Relaxed surfaces of LiZn2GaSe4 (I-42m)

Miller indices refer to the conventional cell with roughly a = 5.7 Å, c = 11.1 Å. A slab's termination, or an adsorbate's site, needn't be the most stable one. Unless it was free, the lattice is the bulk crystal's, which may come from another functional.

A (102) slab (6 Ga, 6 Li, 24 Se and 12 Zn atoms), relaxed in r2SCAN+rVV10:
48
Lattice="5.7092 0 0 0 15.914 0 0 0 24.0521" pbc="T T F"
Se 4.092 11.895 6.713
Se 4.45 7.977 6.753
Se 4.396 3.771 6.966
Se 4.264 15.764 7.011
Li 3.085 5.937 7.158
Zn 3.186 9.784 7.487
Ga 3.134 13.78 7.601
Zn 3.152 1.904 7.66
Zn 5.548 7.78 8.85
Li 5.598 11.758 8.78
Ga 5.626 3.907 8.985
Se 1.348 5.829 9.009
Zn 5.666 15.807 9.046
Se 1.368 9.777 9.061
Se 1.355 13.79 9.133
Se 1.312 1.892 9.152
Se 4.183 7.801 10.934
Se 4.187 11.725 10.94
Se 4.274 3.843 11
Zn 2.772 5.789 11.01
Ga 2.776 9.743 11.01
Se 4.253 15.693 11.063
Li 2.811 1.831 11.156
Zn 2.792 13.726 11.171
Li 5.666 7.702 12.896
Zn 5.647 11.722 12.881
Zn 5.626 3.745 13.042
Se 1.398 9.755 12.989
Ga 5.631 15.705 13.042
Se 1.328 1.733 13.118
Se 1.419 5.691 13.052
Se 1.333 13.722 13.112
Se 4.167 7.642 14.9
Se 4.209 11.658 14.919
Se 4.203 3.705 15.043
Zn 2.811 9.641 15.006
Se 4.223 15.671 14.991
Ga 2.771 5.626 15.067
Zn 2.693 1.754 15.202
Li 2.744 13.69 15.272
Zn 0.297 7.63 16.392
Ga 0.279 11.668 16.451
Zn 0.332 15.664 16.565
Li 0.231 3.596 16.894
Se 1.41 9.684 17.041
Se 1.541 5.762 17.086
Se 1.595 1.557 17.299
Se 1.238 13.553 17.339

A (110) slab (3 Ga, 3 Li, 12 Se and 6 Zn atoms), relaxed in r2SCAN+rVV10 with the first 8 atoms held:
24
Lattice="6.8569 0 0 -2.1033 6.5263 0 0 0 24.2019" pbc="T T F"
Ga 0 0 11.067
Se 2.278 0.776 11.067
Li 2.377 3.263 11.067
Se 4.713 4.119 11.067
Se 5.738 0.815 13.036
Zn 3.428 0 13.086
Zn -1.052 3.263 13.086
Se 1.258 4.078 13.135
Se 2.447 0.79 6.898
Se 4.752 3.955 6.898
Li -1.992 6.445 7.188
Ga 2.737 3.001 7.5
Zn 3.398 0.025 9.002
Zn 5.772 3.284 9.002
Se 1.246 4.087 8.98
Se 5.72 0.828 9.116
Se 2.279 0.852 15.075
Ga 2.375 3.264 15.129
Se 4.642 4.096 15.075
Li 6.758 0.072 15.309
Zn -0.832 2.944 16.661
Zn 1.696 6.415 16.661
Se 1.308 4.042 17.134
Se 5.765 0.796 17.514

A (101) slab (6 Ga, 6 Li, 24 Se and 12 Zn atoms), relaxed in r2SCAN+rVV10 with the first 22 atoms held:
48
Lattice="6.8569 0 0 -2.1033 10.3818 0 0 0 29.2867" pbc="T T F"
Se 1.119 4.159 11.44
Se 3.496 9.349 11.44
Li 4.48 1.088 12.106
Li 0 6.279 12.106
Se 2.143 0.55 12.772
Se 4.52 5.741 12.772
Zn 1.052 2.658 13.374
Zn 3.428 7.849 13.374
Se 5.599 2.184 14.039
Se 1.119 7.375 14.039
Ga 4.48 4.228 14.643
Ga 0 9.419 14.643
Se 2.202 3.74 15.247
Se 4.578 8.931 15.247
Zn 5.532 0.607 15.912
Zn 1.052 5.798 15.912
Se 3.222 0.056 16.515
Se 5.599 5.247 16.515
Li 2.103 2.177 17.181
Li 4.48 7.367 17.181
Se -0.233 1.638 17.847
Se 2.143 6.829 17.847
Li 6.678 0.04 7.273
Se 0.085 4.601 7.585
Se 2.28 9.727 7.584
Zn 3.569 1.193 8.8
Se 3.446 6.221 8.819
Zn -1.013 6.292 8.771
Se 1.162 1.109 8.983
Ga 0.072 3.246 9.468
Ga 2.456 8.286 9.514
Se 4.651 2.717 10.228
Se 0.135 7.871 10.176
Zn 3.381 4.778 10.792
Zn -1.071 9.884 10.864
Zn 1.067 8.916 18.431
Zn 5.604 3.754 18.489
Se 3.228 3.356 19.066
Se -1.265 8.526 19.095
Ga 6.606 0.235 19.817
Ga 2.027 5.362 19.775
Se 2.172 10.088 20.306
Zn 2.716 1.567 20.535
Se -0.184 4.731 20.463
Zn 5.21 6.615 20.459
Se 0.776 1.1 21.728
Se 3.227 6.166 21.685
Li 2.264 8.357 21.989

A (101) slab (6 Ga, 6 Li, 24 Se and 12 Zn atoms), relaxed in r2SCAN+rVV10:
48
Lattice="5.7092 0 0 0 12.4688 0 0 0 29.2867" pbc="T T F"
Li 0.125 12.424 7.383
Se 4.386 4.328 7.544
Se 1.574 10.498 7.597
Zn 3.157 2.851 8.82
Se 1.468 6.748 8.786
Zn 0.327 8.832 8.782
Se 4.161 0.613 8.999
Ga 5.634 5.003 9.409
Ga 2.784 11.161 9.537
Se 1.286 3.104 10.236
Se 4.173 9.285 10.201
Zn 2.788 7.292 10.761
Zn 5.691 1.136 10.887
Se 4.312 5.511 11.391
Se 1.424 11.729 11.45
Li 2.803 3.667 12.144
Li 5.642 9.846 12.139
Se 1.424 7.941 12.722
Se 4.264 1.738 12.789
Zn 5.661 6.083 13.339
Zn 2.814 12.328 13.38
Se 1.338 4.193 14.074
Se 4.187 10.417 14.051
Ga 2.798 8.529 14.611
Ga 5.653 2.332 14.675
Se 1.332 0.444 15.236
Se 4.193 6.668 15.213
Zn 2.806 4.778 15.947
Zn 5.669 11.002 15.907
Se 1.41 9.123 16.498
Se 4.278 2.92 16.564
Li 2.788 1.015 17.147
Li 5.658 7.194 17.142
Se 4.279 11.6 17.837
Se 1.457 5.35 17.895
Zn 2.836 9.725 18.399
Zn 5.642 3.569 18.525
Se 1.318 1.576 19.085
Se 4.141 7.757 19.051
Ga 5.639 12.169 19.749
Ga 2.779 5.858 19.877
Se 1.307 10.248 20.288
Zn 3.182 2.028 20.505
Se 4.323 4.113 20.501
Zn 0.302 8.01 20.466
Se 4.429 0.363 21.69
Se 1.531 6.532 21.743
Li 2.98 10.906 21.903

A (001) slab (3 Ga, 3 Li, 12 Se and 6 Zn atoms), relaxed in r2SCAN+rVV10:
24
Lattice="5.7092 0 0 0 5.7092 0 0 0 30.6875" pbc="T T F"
Zn 0 2.855 8.232
Se 1.667 1.352 8.317
Se 4.042 4.357 8.317
Li 0 0 9.725
Ga 2.855 2.855 9.8
Se 4.269 1.467 11.182
Se 1.44 4.243 11.182
Zn 2.855 0 12.554
Zn 0 2.855 12.589
Se 1.399 1.389 13.96
Se 4.31 4.32 13.96
Ga 0 0 15.344
Li 2.855 2.855 15.344
Se 4.31 1.389 16.727
Se 1.399 4.32 16.727
Zn 2.855 0 18.134
Zn 0 2.855 18.099
Se 1.44 1.467 19.506
Se 4.269 4.243 19.506
Ga 2.855 2.855 20.887
Li 0 0 20.962
Se 4.042 1.352 22.37
Se 1.667 4.357 22.37
Zn 0 2.855 22.456
